Relaxed structures: CdS/In0.875Ga0.125As0.5625P0.4375 on InP(110)

Each layer is strained to the substrate's lattice, and an alloy is one quasirandom cell.

A superlattice of the two layers (As18Cd32Ga4In28P14S32), relaxed in r2SCAN:
128
Lattice="8.3226 0 0 0 11.77 0 0 0 33.4386" pbc="T T T"
S 6.236 4.352 0.947
Cd 0.002 5.87 0.93
Cd 4.157 5.9 0.89
S 2.085 4.351 1.024
S 2.095 10.181 1.008
S 6.228 10.194 1.041
Cd 0.001 11.671 1
Cd 4.161 11.721 0.977
Cd 6.239 2.829 3.019
S 4.164 1.362 3.099
S 8.321 1.365 3.083
Cd 2.085 2.819 3.074
S 0.001 7.221 3.095
S 4.161 7.209 3.086
Cd 2.087 8.669 3.072
Cd 6.237 8.663 3.087
S 2.08 4.29 5.141
S 6.245 4.28 5.113
S 2.081 10.178 5.119
S 6.244 10.176 5.129
Cd 8.322 11.644 5.144
Cd 4.165 5.741 5.154
Cd 8.32 5.746 5.157
Cd 4.165 11.638 5.151
S -0.001 1.345 7.214
S 4.164 1.348 7.213
Cd 2.081 2.805 7.198
Cd 6.244 2.813 7.191
S 0 7.235 7.212
S 4.164 7.234 7.21
Cd 2.082 8.699 7.188
Cd 6.243 8.7 7.199
S 2.082 4.293 9.255
S 6.243 4.283 9.269
Cd 4.165 5.754 9.279
Cd 8.321 5.751 9.276
S 2.082 10.176 9.258
S 6.244 10.175 9.268
Cd 0 11.64 9.284
Cd 4.164 11.638 9.277
S 4.163 1.347 11.344
Cd 2.081 2.807 11.31
Cd 6.245 2.811 11.345
S 0.001 7.229 11.342
S 4.164 7.229 11.349
Cd 2.082 8.689 11.316
Cd 6.244 8.688 11.327
S 0.002 1.343 11.357
S 2.083 4.308 13.356
S 6.244 4.295 13.411
Cd 4.168 5.757 13.423
Cd 8.321 5.754 13.412
S 2.082 10.153 13.389
S 6.245 10.16 13.392
Cd 0.003 11.612 13.414
Cd 4.163 11.607 13.389
S 4.178 1.389 15.421
S 8.311 1.393 15.452
Cd 2.086 2.869 15.452
S 4.189 7.259 15.498
S 8.302 7.273 15.472
Cd 2.088 8.756 15.532
Cd 6.242 2.911 15.55
Cd 6.242 8.815 15.563
As 2.08 4.434 17.515
As 2.08 10.411 17.542
P 6.248 10.387 17.532
In 4.221 0.096 17.606
In 8.267 0.105 17.644
In 8.309 5.931 17.632
As 6.254 4.35 17.721
In 4.184 5.925 17.674
As 4.266 1.649 19.717
In 2.057 3.053 19.718
As 8.308 7.508 19.702
As 4.175 7.554 19.717
In 6.262 9.107 19.711
As 8.215 1.565 19.838
Ga 6.257 3.082 19.828
In 2.059 9.067 19.765
In 4.17 0.113 21.843
Ga 8.3 0.067 21.823
P 6.232 4.463 21.767
As 2.091 4.554 21.839
In 4.23 6.028 21.831
In 8.256 6 21.835
P 1.981 10.519 21.849
P 6.331 10.493 21.849
As 8.307 1.489 23.821
P 4.177 1.565 23.918
In 2.103 2.997 23.919
In 6.22 3.045 23.889
P 4.185 7.508 23.903
P 8.293 7.472 23.91
In 2.057 8.94 23.877
In 6.259 8.987 23.917
In 4.223 0.158 26.019
As 2.079 4.514 26.041
In 8.299 6.033 26.004
In 4.186 6.051 26.01
As 2.086 10.433 26.042
P 6.236 10.407 26.029
In 8.262 0.136 26.057
As 6.246 4.426 26.142
As 4.266 1.644 28.178
In 2.059 3.047 28.203
Ga 6.252 3.079 28.237
As 4.176 7.527 28.172
As 8.306 7.49 28.167
In 2.064 9.036 28.241
In 6.256 9.081 28.191
As 8.212 1.564 28.273
P 6.234 4.448 30.19
In 4.17 0.136 30.322
Ga 8.299 0.097 30.279
As 2.087 4.543 30.333
In 4.229 6.013 30.286
In 8.253 5.995 30.302
P 1.98 10.539 30.296
P 6.331 10.51 30.306
In 2.054 8.882 32.249
As 8.31 1.414 32.329
In 6.22 2.95 32.254
In 6.263 8.903 32.289
P 4.169 1.511 32.439
In 2.097 2.923 32.36
P 8.306 7.431 32.386
P 4.172 7.481 32.35
